Relaxed structures from a DFT study of the etch step *RhBr2 + *Br → RhBr3(g) (the Rh is an adatom, and takes Br from the terrace) on Rh(111) with 4.0 Br per nm² on its terrace

They can include metastable forms and reference structures, such as a clean host or a free molecule. Learned potentials proposed many of the starting structures, and made any amorphous part.

A slab (Br6Rh65), relaxed in r2SCAN+rVV10 with the first 32 atoms held:
71
Lattice="10.7142 0 0 -5.3571 9.2788 0 0 0 22.5" pbc="T T F"
Rh 0 1.546 6
Rh 2.679 1.546 6
Rh 5.357 1.546 6
Rh 8.036 1.546 6
Rh -1.339 3.866 6
Rh 1.339 3.866 6
Rh 4.018 3.866 6
Rh 6.696 3.866 6
Rh -2.679 6.186 6
Rh 0 6.186 6
Rh 2.679 6.186 6
Rh 5.357 6.186 6
Rh -4.018 8.506 6
Rh -1.339 8.506 6
Rh 1.339 8.506 6
Rh 4.018 8.506 6
Rh 1.339 0.773 8.187
Rh 4.018 0.773 8.187
Rh 6.696 0.773 8.187
Rh 9.375 0.773 8.187
Rh 0 3.093 8.187
Rh 2.679 3.093 8.187
Rh 5.357 3.093 8.187
Rh 8.036 3.093 8.187
Rh -1.339 5.413 8.187
Rh 1.339 5.413 8.187
Rh 4.018 5.413 8.187
Rh 6.696 5.413 8.187
Rh -2.679 7.732 8.187
Rh 0 7.732 8.187
Rh 2.679 7.732 8.187
Rh 5.357 7.732 8.187
Rh 8.035 0.009 10.343
Rh -1.34 2.324 10.321
Rh 4.019 2.328 10.345
Rh 6.681 2.318 10.346
Rh -2.677 4.65 10.337
Rh 2.683 4.641 10.324
Rh 1.327 6.955 10.344
Rh 4.013 6.951 10.341
Rh 6.693 6.959 10.32
Rh -2.686 9.277 10.338
Rh 0.004 9.269 10.347
Rh 1.355 2.314 10.356
Rh -0.007 4.634 10.369
Rh 5.361 4.638 10.372
Rh -1.337 6.958 10.377
Rh 5.35 9.27 10.357
Rh 8.046 1.542 12.489
Rh 0.02 1.555 12.476
Rh 2.641 1.567 12.516
Rh 5.358 1.553 12.498
Rh 1.318 3.835 12.516
Rh -1.324 3.866 12.504
Rh 6.67 3.871 12.498
Rh -2.69 6.206 12.512
Rh 2.681 6.182 12.454
Rh 5.344 6.189 12.507
Rh -4.047 8.52 12.512
Rh -1.328 8.484 12.489
Rh 1.35 8.522 12.52
Rh 4.011 8.529 12.518
Rh 4.02 3.877 12.556
Rh -0.001 6.176 12.614
Br 4.02 0.722 14.506
Br 8.016 3.117 14.52
Rh 1.738 5.248 14.544
Br 6.621 7.024 14.557
Br 2.699 8.476 14.671
Br 3.883 4.229 15.033
Br -0.44 6.174 15.096

A slab (Br6Rh65), relaxed in r2SCAN+rVV10 with the first 32 atoms held:
71
Lattice="10.7142 0 0 -5.3571 9.2788 0 0 0 22.5" pbc="T T F"
Rh 0 1.546 6
Rh 2.679 1.546 6
Rh 5.357 1.546 6
Rh 8.036 1.546 6
Rh -1.339 3.866 6
Rh 1.339 3.866 6
Rh 4.018 3.866 6
Rh 6.696 3.866 6
Rh -2.679 6.186 6
Rh 0 6.186 6
Rh 2.679 6.186 6
Rh 5.357 6.186 6
Rh -4.018 8.506 6
Rh -1.339 8.506 6
Rh 1.339 8.506 6
Rh 4.018 8.506 6
Rh 1.339 0.773 8.187
Rh 4.018 0.773 8.187
Rh 6.696 0.773 8.187
Rh 9.375 0.773 8.187
Rh 0 3.093 8.187
Rh 2.679 3.093 8.187
Rh 5.357 3.093 8.187
Rh 8.036 3.093 8.187
Rh -1.339 5.413 8.187
Rh 1.339 5.413 8.187
Rh 4.018 5.413 8.187
Rh 6.696 5.413 8.187
Rh -2.679 7.732 8.187
Rh 0 7.732 8.187
Rh 2.679 7.732 8.187
Rh 5.357 7.732 8.187
Rh -1.331 2.328 10.332
Rh 4.004 2.327 10.341
Rh -2.676 4.644 10.32
Rh 2.667 4.631 10.325
Rh 1.333 6.951 10.327
Rh -5.353 9.275 10.335
Rh -2.675 9.276 10.319
Rh -0.005 9.275 10.337
Rh 2.667 9.276 10.342
Rh 1.328 2.319 10.376
Rh 6.701 2.323 10.357
Rh 0.004 4.64 10.384
Rh 5.352 4.637 10.364
Rh -1.342 6.96 10.351
Rh 4.015 6.963 10.354
Rh 6.686 6.952 10.369
Rh 2.683 6.209 12.448
Rh 2.696 1.547 12.515
Rh 7.993 1.543 12.496
Rh 0.001 1.559 12.494
Rh 5.363 1.566 12.471
Rh 4.056 3.829 12.5
Rh -1.334 3.872 12.503
Rh 6.691 3.857 12.53
Rh -2.679 6.177 12.508
Rh 0.016 6.194 12.514
Rh -4.011 8.501 12.508
Rh -1.349 8.526 12.502
Rh 1.331 8.504 12.514
Rh 4.013 8.487 12.496
Rh 1.355 3.858 12.617
Rh 5.356 6.205 12.56
Br 9.302 0.753 14.516
Br -2.62 4.612 14.542
Rh 3.081 4.928 14.514
Br 2.598 0.013 14.556
Br 0.623 7.406 14.664
Br 1.162 3.555 15.108
Br 5.012 6.275 15.053

A slab (Br6Rh65), relaxed in r2SCAN+rVV10 with the first 32 atoms held:
71
Lattice="10.7142 0 0 -5.3571 9.2788 0 0 0 22.5" pbc="T T F"
Rh 0 1.546 6
Rh 2.679 1.546 6
Rh 5.357 1.546 6
Rh 8.036 1.546 6
Rh -1.339 3.866 6
Rh 1.339 3.866 6
Rh 4.018 3.866 6
Rh 6.696 3.866 6
Rh -2.679 6.186 6
Rh 0 6.186 6
Rh 2.679 6.186 6
Rh 5.357 6.186 6
Rh -4.018 8.506 6
Rh -1.339 8.506 6
Rh 1.339 8.506 6
Rh 4.018 8.506 6
Rh 1.339 0.773 8.187
Rh 4.018 0.773 8.187
Rh 6.696 0.773 8.187
Rh 9.375 0.773 8.187
Rh 0 3.093 8.187
Rh 2.679 3.093 8.187
Rh 5.357 3.093 8.187
Rh 8.036 3.093 8.187
Rh -1.339 5.413 8.187
Rh 1.339 5.413 8.187
Rh 4.018 5.413 8.187
Rh 6.696 5.413 8.187
Rh -2.679 7.732 8.187
Rh 0 7.732 8.187
Rh 2.679 7.732 8.187
Rh 5.357 7.732 8.187
Rh 6.7 2.33 10.342
Rh -2.679 4.645 10.337
Rh 0.013 4.648 10.341
Rh 5.354 4.648 10.326
Rh 2.677 4.653 10.325
Rh -1.344 6.957 10.318
Rh -5.354 9.274 10.319
Rh -0.006 9.277 10.335
Rh 2.682 9.268 10.332
Rh 2.677 0.012 10.37
Rh 1.34 2.325 10.364
Rh 4.022 2.32 10.354
Rh 9.375 2.314 10.356
Rh -4.016 6.961 10.351
Rh 1.344 6.969 10.376
Rh 4.016 6.955 10.384
Rh 4.038 3.85 12.447
Rh -0.005 1.554 12.53
Rh 5.344 1.559 12.496
Rh 8.054 1.585 12.497
Rh -1.325 3.851 12.471
Rh 1.286 3.852 12.5
Rh 6.7 3.874 12.515
Rh -2.655 6.184 12.503
Rh -0.008 6.17 12.515
Rh 5.356 6.167 12.513
Rh -4.025 8.511 12.509
Rh -1.346 8.502 12.508
Rh 1.349 8.498 12.493
Rh 4.02 8.497 12.503
Rh 2.696 1.538 12.564
Rh 2.664 6.176 12.619
Br 6.715 0.844 14.515
Rh 2.725 4.137 14.51
Br 5.301 9.239 14.542
Br -1.287 7.022 14.557
Br 6.101 5.034 14.663
Br 2.931 1.794 15.059
Br 2.499 6.481 15.112

A slab (Br6Rh65, net moment 2.9 μB), relaxed in r2SCAN+rVV10 with the first 32 atoms held:
71
Lattice="10.7142 0 0 -5.3571 9.2788 0 0 0 25" pbc="T T F"
Rh 0 1.546 6
Rh 2.679 1.546 6
Rh 5.357 1.546 6
Rh 8.036 1.546 6
Rh -1.339 3.866 6
Rh 1.339 3.866 6
Rh 4.018 3.866 6
Rh 6.696 3.866 6
Rh -2.679 6.186 6
Rh 0 6.186 6
Rh 2.679 6.186 6
Rh 5.357 6.186 6
Rh -4.018 8.506 6
Rh -1.339 8.506 6
Rh 1.339 8.506 6
Rh 4.018 8.506 6
Rh 1.339 0.773 8.187
Rh 4.018 0.773 8.187
Rh 6.696 0.773 8.187
Rh 9.375 0.773 8.187
Rh 0 3.093 8.187
Rh 2.679 3.093 8.187
Rh 5.357 3.093 8.187
Rh 8.036 3.093 8.187
Rh -1.339 5.413 8.187
Rh 1.339 5.413 8.187
Rh 4.018 5.413 8.187
Rh 6.696 5.413 8.187
Rh -2.679 7.732 8.187
Rh 0 7.732 8.187
Rh 2.679 7.732 8.187
Rh 5.357 7.732 8.187
Rh 8.035 0.009 10.346
Rh -1.339 2.323 10.324
Rh 4.018 2.329 10.348
Rh 6.681 2.317 10.349
Rh -2.677 4.65 10.34
Rh 2.683 4.641 10.328
Rh 1.327 6.955 10.347
Rh 4.013 6.951 10.343
Rh 6.693 6.959 10.322
Rh -2.685 9.276 10.341
Rh 0.005 9.268 10.349
Rh 1.356 2.315 10.36
Rh -0.007 4.634 10.373
Rh 5.362 4.637 10.376
Rh -1.337 6.958 10.38
Rh 5.35 9.27 10.36
Rh 8.044 1.541 12.492
Rh 0.019 1.553 12.481
Rh 2.643 1.565 12.519
Rh 5.358 1.553 12.5
Rh 1.316 3.832 12.52
Rh -1.323 3.866 12.507
Rh 6.671 3.87 12.499
Rh -2.69 6.204 12.513
Rh 2.684 6.186 12.454
Rh 5.345 6.19 12.508
Rh -4.046 8.52 12.515
Rh -1.328 8.484 12.49
Rh 1.35 8.521 12.522
Rh 4.011 8.529 12.52
Rh 4.018 3.877 12.563
Rh -0.004 6.176 12.623
Br 4.019 0.715 14.51
Br 8.016 3.118 14.525
Rh 1.761 5.232 14.543
Br 6.63 7.019 14.559
Br 2.702 8.469 14.673
Br 3.907 4.215 15.048
Br -0.413 6.161 15.108

A slab (Br3Rh64, net moment 2.1 μB), relaxed in r2SCAN+rVV10 with the first 32 atoms held:
67
Lattice="10.7142 0 0 -5.3571 9.2788 0 0 0 25" pbc="T T F"
Rh 0 1.546 6
Rh 2.679 1.546 6
Rh 5.357 1.546 6
Rh 8.036 1.546 6
Rh -1.339 3.866 6
Rh 1.339 3.866 6
Rh 4.018 3.866 6
Rh 6.696 3.866 6
Rh -2.679 6.186 6
Rh 0 6.186 6
Rh 2.679 6.186 6
Rh 5.357 6.186 6
Rh -4.018 8.506 6
Rh -1.339 8.506 6
Rh 1.339 8.506 6
Rh 4.018 8.506 6
Rh 1.339 0.773 8.187
Rh 4.018 0.773 8.187
Rh 6.696 0.773 8.187
Rh 9.375 0.773 8.187
Rh 0 3.093 8.187
Rh 2.679 3.093 8.187
Rh 5.357 3.093 8.187
Rh 8.036 3.093 8.187
Rh -1.339 5.413 8.187
Rh 1.339 5.413 8.187
Rh 4.018 5.413 8.187
Rh 6.696 5.413 8.187
Rh -2.679 7.732 8.187
Rh 0 7.732 8.187
Rh 2.679 7.732 8.187
Rh 5.357 7.732 8.187
Rh 5.351 0 10.331
Rh -1.338 2.321 10.33
Rh 4.017 2.318 10.335
Rh -2.676 4.647 10.345
Rh 2.681 4.638 10.329
Rh -4.018 6.96 10.329
Rh 1.339 6.959 10.329
Rh 4.025 6.953 10.342
Rh -5.347 9.278 10.344
Rh 8.039 0.012 10.354
Rh 1.352 2.31 10.359
Rh 6.685 2.318 10.355
Rh -0.015 4.631 10.354
Rh 5.369 4.639 10.372
Rh -1.348 6.969 10.372
Rh -2.685 9.277 10.35
Rh 0.012 1.543 12.488
Rh 8.047 1.502 12.517
Rh 2.644 1.579 12.527
Rh 5.37 1.551 12.503
Rh -1.295 3.881 12.521
Rh 1.344 3.879 12.491
Rh 3.995 3.892 12.49
Rh 6.667 3.864 12.506
Rh -2.665 6.196 12.526
Rh 0.023 6.179 12.492
Rh 2.668 6.182 12.489
Rh 5.329 6.182 12.537
Rh -4.045 8.512 12.528
Rh -1.31 8.475 12.512
Rh 1.361 8.476 12.485
Rh 3.996 8.507 12.479
Br 4.04 0.789 14.522
Br 8.053 3.067 14.518
Br 6.676 6.953 14.561

A slab (Br3Rh64, net moment 2.9 μB), relaxed in r2SCAN+rVV10 with the first 32 atoms held:
67
Lattice="10.7142 0 0 -5.3571 9.2788 0 0 0 25" pbc="T T F"
Rh 0 1.546 6
Rh 2.679 1.546 6
Rh 5.357 1.546 6
Rh 8.036 1.546 6
Rh -1.339 3.866 6
Rh 1.339 3.866 6
Rh 4.018 3.866 6
Rh 6.696 3.866 6
Rh -2.679 6.186 6
Rh 0 6.186 6
Rh 2.679 6.186 6
Rh 5.357 6.186 6
Rh -4.018 8.506 6
Rh -1.339 8.506 6
Rh 1.339 8.506 6
Rh 4.018 8.506 6
Rh 1.339 0.773 8.187
Rh 4.018 0.773 8.187
Rh 6.696 0.773 8.187
Rh 9.375 0.773 8.187
Rh 0 3.093 8.187
Rh 2.679 3.093 8.187
Rh 5.357 3.093 8.187
Rh 8.036 3.093 8.187
Rh -1.339 5.413 8.187
Rh 1.339 5.413 8.187
Rh 4.018 5.413 8.187
Rh 6.696 5.413 8.187
Rh -2.679 7.732 8.187
Rh 0 7.732 8.187
Rh 2.679 7.732 8.187
Rh 5.357 7.732 8.187
Rh 2.678 0.002 10.338
Rh 8.035 0.004 10.33
Rh -1.339 2.321 10.334
Rh 1.341 2.318 10.338
Rh 4.016 2.318 10.337
Rh 6.696 2.32 10.334
Rh -0.001 4.639 10.334
Rh 5.358 4.639 10.334
Rh -4.017 6.959 10.334
Rh -1.34 6.959 10.334
Rh 1.335 6.957 10.33
Rh 4.022 6.957 10.33
Rh 0.015 0.009 10.384
Rh 5.342 0.009 10.384
Rh -2.679 4.639 10.409
Rh 2.678 4.622 10.383
Rh -0.01 1.51 12.524
Rh 2.678 1.546 12.487
Rh 5.367 1.51 12.524
Rh 8.036 1.514 12.485
Rh -1.36 3.878 12.521
Rh 1.366 3.893 12.524
Rh 3.991 3.893 12.523
Rh 6.717 3.878 12.521
Rh -2.679 6.162 12.521
Rh 0.028 6.202 12.485
Rh 2.678 6.204 12.491
Rh 5.329 6.202 12.485
Rh -4.055 8.515 12.524
Rh -1.302 8.515 12.523
Rh 1.355 8.496 12.491
Rh 4.002 8.496 12.491
Br -0.001 3.094 14.529
Br 5.359 3.094 14.529
Br -2.677 7.73 14.529

A slab (Br3Rh64, net moment 2.4 μB), relaxed in r2SCAN+rVV10 with the first 32 atoms held:
67
Lattice="10.7142 0 0 -5.3571 9.2788 0 0 0 25" pbc="T T F"
Rh 0 1.546 6
Rh 2.679 1.546 6
Rh 5.357 1.546 6
Rh 8.036 1.546 6
Rh -1.339 3.866 6
Rh 1.339 3.866 6
Rh 4.018 3.866 6
Rh 6.696 3.866 6
Rh -2.679 6.186 6
Rh 0 6.186 6
Rh 2.679 6.186 6
Rh 5.357 6.186 6
Rh -4.018 8.506 6
Rh -1.339 8.506 6
Rh 1.339 8.506 6
Rh 4.018 8.506 6
Rh 1.339 0.773 8.187
Rh 4.018 0.773 8.187
Rh 6.696 0.773 8.187
Rh 9.375 0.773 8.187
Rh 0 3.093 8.187
Rh 2.679 3.093 8.187
Rh 5.357 3.093 8.187
Rh 8.036 3.093 8.187
Rh -1.339 5.413 8.187
Rh 1.339 5.413 8.187
Rh 4.018 5.413 8.187
Rh 6.696 5.413 8.187
Rh -2.679 7.732 8.187
Rh 0 7.732 8.187
Rh 2.679 7.732 8.187
Rh 5.357 7.732 8.187
Rh 5.353 0.007 10.342
Rh 8.039 0.007 10.342
Rh 10.713 -0.001 10.329
Rh 1.339 2.322 10.334
Rh 6.696 2.321 10.329
Rh -0.004 4.637 10.331
Rh 2.682 4.637 10.331
Rh 5.365 4.637 10.349
Rh 8.028 4.636 10.348
Rh -1.341 6.957 10.332
Rh 4.02 6.958 10.332
Rh -2.677 9.278 10.329
Rh 4.026 2.33 10.372
Rh 9.367 2.33 10.373
Rh 1.339 6.948 10.379
Rh 6.696 6.942 10.384
Rh 0.014 1.53 12.494
Rh 2.664 1.53 12.493
Rh 5.34 1.526 12.536
Rh 8.053 1.527 12.535
Rh -1.313 3.835 12.51
Rh 1.339 3.834 12.483
Rh 3.991 3.836 12.511
Rh 6.696 3.857 12.518
Rh -2.701 6.219 12.525
Rh 0.025 6.211 12.516
Rh 2.653 6.211 12.516
Rh 5.379 6.219 12.524
Rh -4.018 8.522 12.492
Rh -1.349 8.529 12.485
Rh 1.339 8.495 12.478
Rh 4.028 8.529 12.485
Br -1.313 5.431 14.522
Br 3.993 5.432 14.522
Br 6.698 2.278 14.561

A slab (Br6Rh65, net moment 3.3 μB), relaxed in r2SCAN+rVV10 with the first 32 atoms held:
71
Lattice="10.7142 0 0 -5.3571 9.2788 0 0 0 25" pbc="T T F"
Rh 0 1.546 6
Rh 2.679 1.546 6
Rh 5.357 1.546 6
Rh 8.036 1.546 6
Rh -1.339 3.866 6
Rh 1.339 3.866 6
Rh 4.018 3.866 6
Rh 6.696 3.866 6
Rh -2.679 6.186 6
Rh 0 6.186 6
Rh 2.679 6.186 6
Rh 5.357 6.186 6
Rh -4.018 8.506 6
Rh -1.339 8.506 6
Rh 1.339 8.506 6
Rh 4.018 8.506 6
Rh 1.339 0.773 8.187
Rh 4.018 0.773 8.187
Rh 6.696 0.773 8.187
Rh 9.375 0.773 8.187
Rh 0 3.093 8.187
Rh 2.679 3.093 8.187
Rh 5.357 3.093 8.187
Rh 8.036 3.093 8.187
Rh -1.339 5.413 8.187
Rh 1.339 5.413 8.187
Rh 4.018 5.413 8.187
Rh 6.696 5.413 8.187
Rh -2.679 7.732 8.187
Rh 0 7.732 8.187
Rh 2.679 7.732 8.187
Rh 5.357 7.732 8.187
Rh 0.002 0.003 10.338
Rh 2.677 0.002 10.338
Rh -0.002 4.635 10.33
Rh 2.681 4.635 10.33
Rh 1.339 6.956 10.336
Rh 6.696 6.955 10.322
Rh -1.341 2.332 10.354
Rh 1.339 2.306 10.367
Rh 4.02 2.332 10.354
Rh 6.696 2.307 10.383
Rh -2.673 4.642 10.352
Rh 5.352 4.642 10.352
Rh -1.341 6.966 10.364
Rh 4.019 6.966 10.364
Rh 0.007 9.272 10.352
Rh 2.671 9.272 10.352
Rh 0.028 1.57 12.508
Rh 2.65 1.57 12.508
Rh 5.377 1.565 12.524
Rh 8.016 1.566 12.523
Rh 1.339 3.857 12.48
Rh 6.696 3.856 12.475
Rh -2.676 6.186 12.514
Rh 0.021 6.175 12.48
Rh 2.659 6.176 12.48
Rh 5.354 6.186 12.514
Rh -4.018 8.503 12.502
Rh -1.328 8.487 12.491
Rh 4.007 8.487 12.491
Rh -1.351 3.888 12.561
Rh 4.03 3.888 12.561
Rh 1.339 8.484 12.588
Br 3.961 0.782 14.507
Br 9.43 0.786 14.508
Rh 1.347 5.245 14.584
Br -4.019 6.994 14.553
Br -0.98 4.48 14.951
Br 3.666 4.468 14.956
Br 1.333 7.761 14.986

A slab (Br6Rh65, net moment 3.9 μB), relaxed in r2SCAN+rVV10 with the first 32 atoms held:
71
Lattice="10.7142 0 0 -5.3571 9.2788 0 0 0 25" pbc="T T F"
Rh 0 1.546 6
Rh 2.679 1.546 6
Rh 5.357 1.546 6
Rh 8.036 1.546 6
Rh -1.339 3.866 6
Rh 1.339 3.866 6
Rh 4.018 3.866 6
Rh 6.696 3.866 6
Rh -2.679 6.186 6
Rh 0 6.186 6
Rh 2.679 6.186 6
Rh 5.357 6.186 6
Rh -4.018 8.506 6
Rh -1.339 8.506 6
Rh 1.339 8.506 6
Rh 4.018 8.506 6
Rh 1.339 0.773 8.187
Rh 4.018 0.773 8.187
Rh 6.696 0.773 8.187
Rh 9.375 0.773 8.187
Rh 0 3.093 8.187
Rh 2.679 3.093 8.187
Rh 5.357 3.093 8.187
Rh 8.036 3.093 8.187
Rh -1.339 5.413 8.187
Rh 1.339 5.413 8.187
Rh 4.018 5.413 8.187
Rh 6.696 5.413 8.187
Rh -2.679 7.732 8.187
Rh 0 7.732 8.187
Rh 2.679 7.732 8.187
Rh 5.357 7.732 8.187
Rh 2.676 -0.001 10.34
Rh 10.709 0.003 10.323
Rh 6.685 2.312 10.347
Rh 0.001 4.63 10.321
Rh 2.678 4.634 10.326
Rh 8.032 4.639 10.341
Rh 1.331 6.963 10.332
Rh 4.011 6.966 10.341
Rh 5.366 0 10.364
Rh 8.036 0.006 10.378
Rh -1.336 2.331 10.377
Rh 1.346 2.306 10.365
Rh 4.019 2.328 10.36
Rh 5.361 4.638 10.361
Rh -4.01 6.956 10.363
Rh -1.338 6.974 10.353
Rh 2.673 6.199 12.443
Rh 0.01 1.566 12.527
Rh 2.658 1.578 12.506
Rh 5.364 1.554 12.51
Rh 8.027 1.557 12.519
Rh -1.321 3.873 12.503
Rh 1.345 3.865 12.514
Rh 4.015 3.894 12.55
Rh 6.689 3.882 12.53
Rh -2.689 6.204 12.506
Rh 0.036 6.205 12.469
Rh 5.357 6.181 12.482
Rh -4.031 8.487 12.52
Rh -1.354 8.485 12.507
Rh 4.023 8.502 12.512
Rh 1.358 8.494 12.588
Br 3.816 0.677 14.544
Br 10.693 0.025 14.553
Br 7.146 2.577 14.646
Rh 1.481 5.399 14.574
Br -1.032 5.207 14.673
Br 3.762 4.583 14.938
Br 1.584 7.939 15.016

A slab (Br6Rh65, net moment 3 μB), relaxed in r2SCAN+rVV10 with the first 32 atoms held:
71
Lattice="10.7142 0 0 -5.3571 9.2788 0 0 0 25" pbc="T T F"
Rh 0 1.546 6
Rh 2.679 1.546 6
Rh 5.357 1.546 6
Rh 8.036 1.546 6
Rh -1.339 3.866 6
Rh 1.339 3.866 6
Rh 4.018 3.866 6
Rh 6.696 3.866 6
Rh -2.679 6.186 6
Rh 0 6.186 6
Rh 2.679 6.186 6
Rh 5.357 6.186 6
Rh -4.018 8.506 6
Rh -1.339 8.506 6
Rh 1.339 8.506 6
Rh 4.018 8.506 6
Rh 1.339 0.773 8.187
Rh 4.018 0.773 8.187
Rh 6.696 0.773 8.187
Rh 9.375 0.773 8.187
Rh 0 3.093 8.187
Rh 2.679 3.093 8.187
Rh 5.357 3.093 8.187
Rh 8.036 3.093 8.187
Rh -1.339 5.413 8.187
Rh 1.339 5.413 8.187
Rh 4.018 5.413 8.187
Rh 6.696 5.413 8.187
Rh -2.679 7.732 8.187
Rh 0 7.732 8.187
Rh 2.679 7.732 8.187
Rh 5.357 7.732 8.187
Rh -1.333 2.316 10.339
Rh 6.689 2.316 10.339
Rh -2.679 4.642 10.33
Rh 2.679 4.646 10.297
Rh -5.355 9.274 10.325
Rh -0.002 9.274 10.325
Rh 2.679 0.004 10.395
Rh 1.34 2.318 10.355
Rh 4.017 2.318 10.355
Rh -0.006 4.633 10.359
Rh 5.363 4.634 10.36
Rh -1.333 6.962 10.371
Rh 1.338 6.958 10.352
Rh 4.019 6.958 10.353
Rh 6.691 6.962 10.37
Rh 2.678 9.275 10.375
Rh 0.013 1.544 12.506
Rh 5.344 1.544 12.507
Rh 8.036 1.528 12.483
Rh -1.318 3.874 12.503
Rh 1.35 3.875 12.475
Rh 4.006 3.874 12.474
Rh 6.674 3.874 12.503
Rh -2.679 6.202 12.485
Rh 2.679 6.203 12.482
Rh -4.014 8.497 12.532
Rh -1.343 8.497 12.532
Rh 1.35 8.491 12.52
Rh 4.007 8.491 12.52
Rh 2.678 1.569 12.578
Rh -0.019 6.163 12.557
Rh 5.376 6.163 12.557
Br 8.035 3.052 14.516
Br 0.07 9.254 14.545
Br 5.287 9.257 14.545
Rh 2.684 4.805 14.576
Br 0.353 5.557 14.949
Br 2.676 2.281 14.986
Br 5.011 5.566 14.953
